Relaxed structures: Fm-3m Pt(111) on I-42d SiO2(001)

14 cells of Pt(111) on 4 of SiO2(001), with [1-21] along [100]; the film is strained by +1.4% and +0.3% in the plane and −1.0% along its normal. The learned potential PET-MAD placed the film on the substrate, for up to three pairs of terminations. DFT then relaxed up to 6 Å on each side of the interface, with the rest of the substrate held and the rest of the film rigid, and the same atoms of each slab alone.

The interface (O80Pt84Si40), relaxed in r2SCAN+rVV10:
204
Lattice="4.8856 0 0 0 19.5426 0 0 0 44.8" pbc="T T F"
O 2.179 3.161 7.206
O 2.179 8.046 7.206
O 2.179 12.932 7.206
O 2.179 17.818 7.206
Si 2.685 4.274 8.093
Si 2.685 9.159 8.093
Si 2.685 14.045 8.093
Si 2.685 18.931 8.093
O 4.204 4.529 8.509
O 4.204 9.415 8.509
O 4.204 14.3 8.509
O 4.204 19.186 8.509
O 1.787 0.417 8.953
O 1.787 5.303 8.953
O 1.787 10.188 8.953
O 1.787 15.074 8.953
Si 0.332 0.199 9.632
Si 0.332 5.085 9.632
Si 0.332 9.971 9.632
Si 0.332 14.856 9.632
O 4.628 1.563 10.248
O 4.628 6.449 10.248
O 4.628 11.335 10.248
O 4.628 16.22 10.248
O 0.553 3.999 10.807
O 0.553 8.884 10.807
O 0.553 13.77 10.807
O 0.553 18.655 10.807
Si 0.057 2.606 11.441
Si 0.057 7.492 11.441
Si 0.057 12.377 11.441
Si 0.057 17.263 11.441
O 3.629 2.931 12.308
O 3.629 7.817 12.308
O 3.629 12.702 12.308
O 3.629 17.588 12.308
O 1.199 1.95 12.371
O 1.199 6.835 12.371
O 1.199 11.721 12.371
O 1.199 16.607 12.371
Si 2.443 2.443 13.274
Si 2.443 7.329 13.274
Si 2.443 12.214 13.274
Si 2.443 17.1 13.274
O 2.97 1.221 14.186
O 1.916 3.664 14.186
O 2.97 6.107 14.186
O 1.916 8.55 14.186
O 2.97 10.993 14.186
O 1.916 13.435 14.186
O 2.97 15.878 14.186
O 1.916 18.321 14.186
Si 2.443 0 15.098
Si 2.443 4.886 15.098
Si 2.443 9.771 15.098
Si 2.443 14.657 15.098
O 1.221 0.527 16.011
O 3.664 4.359 16.011
O 1.221 5.413 16.011
O 3.664 9.244 16.011
O 1.221 10.298 16.011
O 3.664 14.13 16.011
O 1.221 15.184 16.011
O 3.664 19.015 16.011
Si 0 0 16.923
Si 0 4.886 16.923
Si 0 9.771 16.923
Si 0 14.657 16.923
O 4.359 1.221 17.835
O 0.527 3.664 17.835
O 4.359 6.107 17.835
O 0.527 8.55 17.835
O 4.359 10.993 17.835
O 0.527 13.435 17.835
O 4.359 15.878 17.835
O 0.527 18.321 17.835
Si 0 2.443 18.747
Si 0 7.329 18.747
Si 0 12.214 18.747
Si 0 17.1 18.747
O 1.244 6.827 19.644
O 1.238 11.688 19.631
O 3.661 17.644 19.636
O 1.233 1.895 19.66
O 3.671 2.95 19.67
O 3.694 7.79 19.736
O 3.68 12.74 19.678
O 1.208 16.628 19.687
Si 2.44 2.451 20.586
Si 2.404 7.381 20.618
Si 2.411 12.288 20.562
Si 2.433 17.194 20.563
O 1.89 3.725 21.388
O 1.912 8.687 21.42
O 1.85 13.559 21.365
O 2.841 15.985 21.533
O 2.019 18.462 21.463
O 2.997 1.332 21.621
O 2.842 11.143 21.602
O 2.726 6.214 21.687
Si 2.032 14.837 22.316
Si 2.11 4.926 22.433
Si 2.154 9.933 22.41
Si 2.726 19.525 22.459
O 0.542 15.287 22.773
O 0.718 10.36 23.031
O 0.667 5.197 23.111
O 4.095 18.911 23.098
O 1.641 0.247 23.638
O 3.107 4.487 23.619
O 3.147 9.587 23.636
O 2.965 14.542 23.61
Si 4.537 14.704 24.006
Si 4.63 4.371 24.161
Si 4.685 9.639 24.163
Si 0.407 18.879 24.208
O 0.128 2.795 24.325
O 0.304 8.107 24.39
O 0.242 13.245 24.38
O 1.07 17.385 24.569
Pt 4.747 16.088 25.864
Pt 2.483 17.679 26.244
Pt 4.793 2.438 26.317
Pt 4.799 5.156 26.328
Pt 4.816 10.601 26.284
Pt 2.317 1.005 26.411
Pt 2.357 3.786 26.437
Pt 2.395 6.521 26.435
Pt 4.854 7.84 26.36
Pt 2.393 9.285 26.429
Pt 2.429 12.024 26.43
Pt 4.882 13.304 26.377
Pt 2.365 14.852 26.378
Pt 4.718 19.306 26.362
Pt 3.999 14.983 28.528
Pt 1.451 16.37 28.5
Pt 3.879 17.72 28.476
Pt 3.929 1.03 28.643
Pt 1.478 2.383 28.643
Pt 3.978 6.598 28.634
Pt 3.995 12.163 28.64
Pt 1.565 13.58 28.63
Pt 1.48 19.11 28.586
Pt 3.924 3.795 28.678
Pt 1.5 5.183 28.675
Pt 1.514 7.977 28.663
Pt 3.935 9.366 28.676
Pt 1.501 10.761 28.66
Pt 0.654 0.986 30.841
Pt 0.695 12.217 30.84
Pt 0.663 15.001 30.811
Pt 3.094 16.376 30.817
Pt 0.636 17.749 30.774
Pt 3.098 19.134 30.843
Pt 3.094 2.397 30.9
Pt 0.672 3.791 30.85
Pt 3.13 5.209 30.89
Pt 0.667 6.602 30.851
Pt 3.105 7.999 30.901
Pt 0.671 9.407 30.856
Pt 3.132 10.819 30.887
Pt 3.134 13.617 30.867
Pt 2.294 1.02 33.071
Pt 4.737 2.416 33.071
Pt 2.294 3.812 33.071
Pt 4.737 5.208 33.071
Pt 2.294 6.604 33.071
Pt 4.737 8 33.071
Pt 2.294 9.396 33.071
Pt 4.737 10.791 33.071
Pt 2.294 12.187 33.071
Pt 4.737 13.583 33.071
Pt 2.294 14.979 33.071
Pt 4.737 16.375 33.071
Pt 2.294 17.771 33.071
Pt 4.737 19.167 33.071
Pt 3.92 1.021 35.295
Pt 1.477 2.417 35.295
Pt 3.92 3.812 35.295
Pt 1.477 5.208 35.295
Pt 3.92 6.604 35.295
Pt 1.477 8 35.295
Pt 3.92 9.396 35.295
Pt 1.477 10.792 35.295
Pt 3.92 12.188 35.295
Pt 1.477 13.584 35.295
Pt 3.92 14.98 35.295
Pt 1.477 16.375 35.295
Pt 3.92 17.771 35.295
Pt 1.477 19.167 35.295
Pt 0.659 1.024 37.56
Pt 3.101 2.42 37.56
Pt 0.659 3.815 37.56
Pt 3.101 5.211 37.56
Pt 0.659 6.607 37.56
Pt 3.101 8.003 37.56
Pt 0.659 9.399 37.56
Pt 3.101 10.795 37.56
Pt 0.659 12.191 37.56
Pt 3.101 13.587 37.56
Pt 0.659 14.983 37.56
Pt 3.101 16.378 37.56
Pt 0.659 17.774 37.56
Pt 3.101 19.17 37.56

The strained slab of Fm-3m Pt(111) alone (Pt84), relaxed in r2SCAN+rVV10:
84
Lattice="4.8856 0 0 0 19.5426 0 0 0 25.6" pbc="T T F"
Pt 2.302 1.017 7.229
Pt 4.745 2.413 7.228
Pt 2.302 3.808 7.228
Pt 4.745 5.205 7.228
Pt 2.302 6.601 7.228
Pt 4.744 7.996 7.228
Pt 2.301 9.393 7.228
Pt 4.744 10.789 7.229
Pt 2.302 12.185 7.229
Pt 4.744 13.581 7.229
Pt 2.301 14.976 7.228
Pt 4.744 16.372 7.228
Pt 2.302 17.768 7.228
Pt 4.745 19.163 7.228
Pt 3.917 1.013 9.487
Pt 1.475 2.409 9.488
Pt 3.917 3.804 9.488
Pt 1.474 5.2 9.488
Pt 3.917 6.596 9.488
Pt 1.475 7.992 9.488
Pt 3.917 9.388 9.488
Pt 1.475 10.784 9.488
Pt 3.917 12.18 9.488
Pt 1.475 13.576 9.488
Pt 3.917 14.972 9.488
Pt 1.473 16.368 9.488
Pt 3.916 17.764 9.488
Pt 1.474 19.16 9.488
Pt 0.662 1.01 11.704
Pt 3.105 2.405 11.704
Pt 0.662 3.801 11.704
Pt 3.105 5.197 11.704
Pt 0.662 6.593 11.704
Pt 3.105 7.989 11.704
Pt 0.662 9.385 11.704
Pt 3.105 10.781 11.704
Pt 0.662 12.177 11.704
Pt 3.105 13.572 11.704
Pt 0.662 14.969 11.704
Pt 3.104 16.364 11.704
Pt 0.662 17.76 11.704
Pt 3.105 19.157 11.704
Pt 2.288 1.008 13.913
Pt 4.731 2.404 13.913
Pt 2.288 3.8 13.913
Pt 4.731 5.196 13.913
Pt 2.288 6.592 13.913
Pt 4.731 7.988 13.913
Pt 2.288 9.384 13.913
Pt 4.731 10.78 13.913
Pt 2.288 12.175 13.913
Pt 4.731 13.571 13.913
Pt 2.288 14.967 13.913
Pt 4.731 16.363 13.913
Pt 2.288 17.759 13.913
Pt 4.731 19.155 13.913
Pt 3.914 1.009 16.137
Pt 1.471 2.405 16.137
Pt 3.914 3.8 16.137
Pt 1.471 5.196 16.137
Pt 3.914 6.592 16.137
Pt 1.471 7.988 16.137
Pt 3.914 9.384 16.137
Pt 1.471 10.78 16.137
Pt 3.914 12.176 16.137
Pt 1.471 13.572 16.137
Pt 3.914 14.968 16.137
Pt 1.471 16.364 16.137
Pt 3.914 17.759 16.137
Pt 1.471 19.155 16.137
Pt 0.653 1.012 18.402
Pt 3.096 2.408 18.402
Pt 0.653 3.804 18.402
Pt 3.096 5.199 18.402
Pt 0.653 6.595 18.402
Pt 3.096 7.991 18.402
Pt 0.653 9.387 18.402
Pt 3.096 10.783 18.402
Pt 0.653 12.179 18.402
Pt 3.096 13.575 18.402
Pt 0.653 14.971 18.402
Pt 3.096 16.367 18.402
Pt 0.653 17.762 18.402
Pt 3.096 19.158 18.402
